Relaxed crystal structures

CuAlSi2N4 (Pc), relaxed in r2SCAN:
{"group": "Pn", "cell": {"a": 6.133, "b": 5.172, "c": 4.98, "beta": 89.9}, "sites": [["Cu", "2a", 0.623, 0.8396, 0.99], ["Al", "2a", 0.8702, 0.3339, 0.9745], ["Si", "2a", 0.1209, 0.8223, -0.0261], ["Si", "2a", 0.3717, 0.3294, -0.0244], ["N", "2a", 0.1074, 0.7875, 0.3227], ["N", "2a", 0.4004, 0.3318, 0.3254], ["N", "2a", 0.6345, 0.8496, 0.3976], ["N", "2a", 0.8421, 0.3544, 0.354]]}

CuBeAlSiPN5 (C2221), relaxed in r2SCAN:
{"group": "C222_1", "cell": {"a": 4.26, "b": 20.147, "c": 4.296}, "sites": [["Cu", "4b", 0, 0.1495, 0.25], ["Be", "4b", 0, 0.5483, 0.25], ["Al", "4b", 0, 0.7502, 0.25], ["Si", "4b", 0, 0.951, 0.25], ["P", "4b", 0, 0.3545, 0.25], ["N", "4a", 0.7739, 0, 0], ["N", "8c", 0.2091, 0.3034, 0.038], ["N", "8c", 0.2212, 0.4048, 0.4641]]}

CuAl3PN5 (C2221), relaxed in r2SCAN:
{"group": "C222_1", "cell": {"a": 4.409, "b": 20.651, "c": 4.399}, "sites": [["Cu", "4b", 0, 0.1513, 0.25], ["Al", "4b", 0, 0.5518, 0.25], ["Al", "4b", 0, 0.7499, 0.25], ["Al", "4b", 0, 0.9462, 0.25], ["P", "4b", 0, 0.3489, 0.25], ["N", "4a", 0.7619, 0, 0], ["N", "8c", 0.2102, 0.3002, 0.0408], ["N", "8c", 0.2119, 0.3967, 0.465]]}

CuAl2VN4 (I-42m), relaxed in r2SCAN:
{"group": "I-42m", "cell": {"a": 4.418, "c": 8.732}, "sites": [["V", "2a", 0, 0, 0], ["Cu", "2b", 0, 0, 0.5], ["Al", "4d", 0, 0.5, 0.25], ["N", "8i", 0.2284, 0.2284, 0.1299]]}

CuAlBPN4 (I-4), relaxed in r2SCAN:
{"group": "I-4", "cell": {"a": 4.224, "c": 7.745}, "sites": [["P", "2a", 0, 0, 0], ["Cu", "2b", 0, 0, 0.5], ["B", "2c", 0, 0.5, 0.25], ["Al", "2d", 0, 0.5, 0.75], ["N", "8g", 0.1838, 0.2453, 0.1329]]}

CuAl2VN4 (I-4), relaxed in r2SCAN:
{"group": "I-4", "cell": {"a": 4.417, "c": 8.72}, "sites": [["V", "2a", 0, 0, 0], ["Al", "2b", 0, 0, 0.5], ["Al", "2c", 0, 0.5, 0.25], ["Cu", "2d", 0, 0.5, 0.75], ["N", "8g", 0.2272, 0.2608, 0.1157]]}

CuAl3PN5 (P21), relaxed in r2SCAN:
{"group": "P2_1", "cell": {"a": 6.236, "b": 4.991, "c": 13.04, "beta": 96.89}, "sites": [["Cu", "2a", 0.2828, 0.011, 0.1305], ["Cu", "2a", 0.1839, 0.01, 0.7325], ["P", "2a", 0.7819, -0.0012, 0.1263], ["P", "2a", 0.6834, 0.0023, 0.7305], ["Al", "2a", 0.9827, -0.002, 0.93], ["Al", "2a", 0.4823, -0.0021, 0.93], ["Al", "2a", 0.0831, -0.0007, 0.3269], ["Al", "2a", 0.5772, 0.0006, 0.3246], ["Al", "2a", 0.8816, 0.0084, 0.5345], ["Al", "2a", 0.3859, 0.0106, 0.5333], ["N", "2a", 0.0219, 0.3741, 0.9331], ["N", "2a", 0.4444, 0.3741, 0.933], ["N", "2a", 0.7787, 0.3275, 0.1148], ["N", "2a", 0.2867, 0.4174, 0.1465], ["N", "2a", 0.6831, 0.3308, 0.7226], ["N", "2a", 0.1875, 0.4188, 0.7493], ["N", "2a", 0.1183, 0.3773, 0.3288], ["N", "2a", 0.5444, 0.3787, 0.3294], ["N", "2a", 0.886, 0.3882, 0.5321], ["N", "2a", 0.3804, 0.391, 0.5371]]}
